Relaxed crystal structures

HgIn2Te4 (P-42m), relaxed in r2SCAN+rVV10:
{"group": "P-42m", "cell": {"a": 6.228, "c": 6.356}, "sites": [["Hg", "1a", 0, 0, 0], ["In", "2f", 0.5, 0, 0.5], ["Te", "4n", 0.2764, 0.2764, 0.2272]]}

CuIn5Te8 (I-4m2), relaxed in r2SCAN+rVV10:
{"group": "I-4m2", "cell": {"a": 8.762, "c": 12.405}, "sites": [["Cu", "2a", 0, 0, 0], ["In", "2b", 0, 0, 0.5], ["In", "8h", 0.2613, 0.7613, 0.25], ["Te", "8i", 0.2568, 0, 0.1027], ["Te", "8i", 0.2763, 0, 0.6149]]}

HgIn2Te4 (R3), relaxed in r2SCAN+rVV10:
{"group": "R3", "cell": {"a": 15.911, "c": 10.791}, "sites": [["Hg", "9b", 0.2402, 0.925, 0.255], ["In", "9b", 0.7718, 0.0769, 0.2662], ["In", "9b", 0.4609, 0.8415, 0.2558], ["Te", "9b", 0.2194, 0.9367, -0.0004], ["Te", "9b", 0.7855, 0.0827, 0.0013], ["Te", "9b", 0.4458, 0.828, -0.0015], ["Te", "9b", 0.5388, 0.1565, 0.0403]]}

HgIn2Te4 (R3), relaxed in r2SCAN:
{"group": "R3", "cell": {"a": 16.092, "c": 10.915}, "sites": [["Hg", "9b", 0.2394, 0.925, 0.255], ["In", "9b", 0.7713, 0.0768, 0.2683], ["In", "9b", 0.4615, 0.8413, 0.2569], ["Te", "9b", 0.2206, 0.9348, 0.0006], ["Te", "9b", 0.7826, 0.0823, 0.0051], ["Te", "9b", 0.4484, 0.8308, 0.0013], ["Te", "9b", 0.5381, 0.1567, 0.0368]]}

NaIn5Te8 (I-4m2), relaxed in r2SCAN+rVV10:
{"group": "I-4m2", "cell": {"a": 8.897, "c": 12.824}, "sites": [["Na", "2a", 0, 0, 0], ["In", "2b", 0, 0, 0.5], ["In", "8h", 0.2637, 0.7637, 0.25], ["Te", "8i", 0.2813, 0, 0.1114], ["Te", "8i", 0.2687, 0, 0.62]]}

HgIn2Te4 (P-42c), relaxed in r2SCAN+rVV10:
{"group": "P-42c", "cell": {"a": 6.298, "c": 12.421}, "sites": [["Hg", "2b", 0.5, 0, 0.25], ["In", "2d", 0, 0.5, 0.25], ["In", "2e", 0, 0, 0], ["Te", "8n", 0.2725, 0.2772, 0.1114]]}
